Relaxed structures from a DFT study of interstitial O next to interstitial O in Y2O3 (Ia-3)

They can include metastable forms, forms that only their symmetry keeps from distorting, and reference structures, such as a clean host or a free molecule. Many lattices were held, and may come from another functional. Learned potentials proposed many of the starting structures, and made any amorphous part.

A supercell with the defect (98 O and 64 Y atoms), relaxed in r2SCAN:
162
Lattice="0 -10.6089 -10.6089 -10.6089 10.6089 0 10.6089 0 -10.6089" pbc="T T T"
O 6.779 -6.692 -20.178
O 9.572 -9.11 -19.845
O 1.388 -1.046 -19.721
Y 7.595 -5.325 -18.551
Y -2.302 0.026 -18.603
Y 5.294 -2.645 -18.194
Y 0.003 2.662 -18.22
O 9.23 -6.338 -17.408
O 3.934 -4.273 -17.42
O -1.038 -1.397 -17.369
O 1.398 1.076 -17.429
O 6.336 -6.814 -17.294
O 1.076 -3.847 -17.334
O 3.821 -1.366 -16.959
O -1.498 1.409 -16.979
O 6.796 -3.933 -16.945
Y -2.72 -2.161 -15.996
Y 0.002 0.039 -15.958
Y 7.952 -7.611 -15.915
Y 5.296 -5.313 -15.911
Y 2.667 -3.012 -15.941
Y 2.666 2.325 -15.921
O -1.09 -3.613 -15.583
O 3.799 -6.692 -14.867
O 9.119 -3.926 -14.871
O 1.496 -1.364 -14.922
O -3.827 1.392 -14.882
O 1.055 1.511 -14.551
O 1.47 -4.292 -14.517
O 4.286 -3.815 -14.542
O -2.06 -3.688 -14.464
O 6.35 -1.49 -14.535
O -4.32 -1.433 -14.533
O -1.392 -0.93 -14.482
O -1.047 3.813 -14.541
O 3.916 -9.561 -14.42
O 6.679 -6.344 -14.423
O 3.927 1.043 -14.429
Y 0.008 -2.583 -13.734
Y 5.303 -7.949 -13.605
Y -3.015 0.011 -13.271
Y 2.302 0.004 -13.284
Y 7.614 -0.004 -13.261
Y -2.311 5.305 -13.266
Y 2.991 -5.306 -13.25
Y -2.368 -5.42 -13.108
Y 0.023 -7.965 -12.892
Y -5.297 -2.651 -12.919
Y 5.305 -2.659 -12.923
Y -0.01 2.647 -12.929
O -0.221 -4.453 -12.554
O 1.437 -6.434 -12.073
O 6.686 -4.261 -12.103
O -6.68 -1.043 -12.103
O 3.91 -1.049 -12.121
O -1.394 1.046 -12.105
O 1.373 4.251 -12.118
O 4.294 -6.796 -11.977
O -3.954 -4.276 -12.029
O 1.023 -1.501 -12.048
O -4.265 1.5 -11.986
O 6.338 1.484 -11.995
O 4.25 3.801 -11.992
O -1.044 6.796 -11.995
O -1.19 -3.575 -11.873
O 6.789 -1.379 -11.654
O 1.475 1.359 -11.664
O -1.498 3.926 -11.661
O 1.507 -9.253 -11.642
O -1.486 -6.721 -11.552
O 3.815 -3.93 -11.649
O -3.828 -1.374 -11.64
Y 2.688 -7.627 -10.605
Y -7.952 -2.306 -10.61
Y 2.626 -2.32 -10.642
Y -5.309 0.013 -10.607
Y -0.03 -0.027 -10.64
Y 5.284 -0.013 -10.624
Y -2.653 2.313 -10.609
Y 7.937 2.275 -10.596
Y 2.635 2.976 -10.627
Y -5.288 5.307 -10.602
Y -0.002 5.306 -10.623
Y 5.265 5.287 -10.596
Y -2.649 7.615 -10.615
Y 0.035 -5.36 -10.526
Y -2.773 -2.961 -10.493
O 1.49 -3.937 -9.551
O -6.775 1.378 -9.55
O 3.795 1.362 -9.579
O 1.495 6.682 -9.594
O -1.492 9.235 -9.593
O -1.525 -1.378 -9.536
O -3.789 3.938 -9.544
O 4.233 -1.51 -9.256
O 1.035 3.806 -9.257
O 1.08 -6.811 -9.213
O -4.313 -3.83 -9.188
O -6.334 -1.493 -9.23
O -1.041 1.476 -9.245
O -4.251 6.803 -9.23
O -1.403 -4.265 -9.092
O 1.356 -1.055 -9.149
O 6.66 1.039 -9.135
O -3.92 1.051 -9.111
O 3.912 4.231 -9.128
O -6.663 4.264 -9.105
O -1.37 6.353 -9.122
Y -0.011 -2.656 -8.295
Y 5.289 2.638 -8.309
Y -5.281 2.666 -8.283
Y 0 7.956 -8.292
Y -7.602 0.007 -7.958
Y 2.976 -0.016 -7.978
Y 2.319 5.305 -8
Y 2.334 -5.302 -7.936
Y -2.31 0.009 -7.942
Y -2.966 5.327 -7.934
Y 0.008 2.621 -7.648
Y -5.322 7.958 -7.634
O -3.92 -1.044 -6.793
O 1.37 1.016 -6.801
O -1.338 4.228 -6.798
O -6.67 6.345 -6.78
O -3.971 9.623 -6.848
O 1.051 -3.806 -6.681
O -1.041 -1.495 -6.674
O -6.329 1.502 -6.678
O 4.238 1.488 -6.701
O -4.233 3.834 -6.659
O 3.794 -1.379 -6.363
O 1.556 3.876 -6.416
O -3.821 6.73 -6.364
O -1.486 1.379 -6.342
O -9.114 3.939 -6.342
Y -0.001 -5.3 -5.305
Y -2.652 -2.313 -5.3
Y -5.296 0.005 -5.303
Y -0.002 -0.005 -5.299
Y 5.27 0.022 -5.312
Y 2.663 2.284 -5.31
Y -2.631 3.004 -5.293
Y 0.151 5.171 -5.326
Y -5.266 5.336 -5.281
Y -7.953 7.615 -5.3
O 1.496 -1.376 -4.258
O -3.801 1.379 -4.264
O -6.778 3.938 -4.27
O 1.034 1.506 -3.925
O -1.047 3.858 -3.897
O -6.342 6.802 -3.919
O -1.377 -1.048 -3.807
O -3.914 4.238 -3.769
O -9.228 6.349 -3.813
Y 0.002 -2.655 -2.995
Y -5.313 2.64 -3
Y -7.614 5.302 -2.658
Y 2.31 -0.007 -2.648
O -1.376 1.041 -1.493
O -9.563 9.111 -1.379
O -6.806 6.681 -1.048
Y -10.6 10.6 0
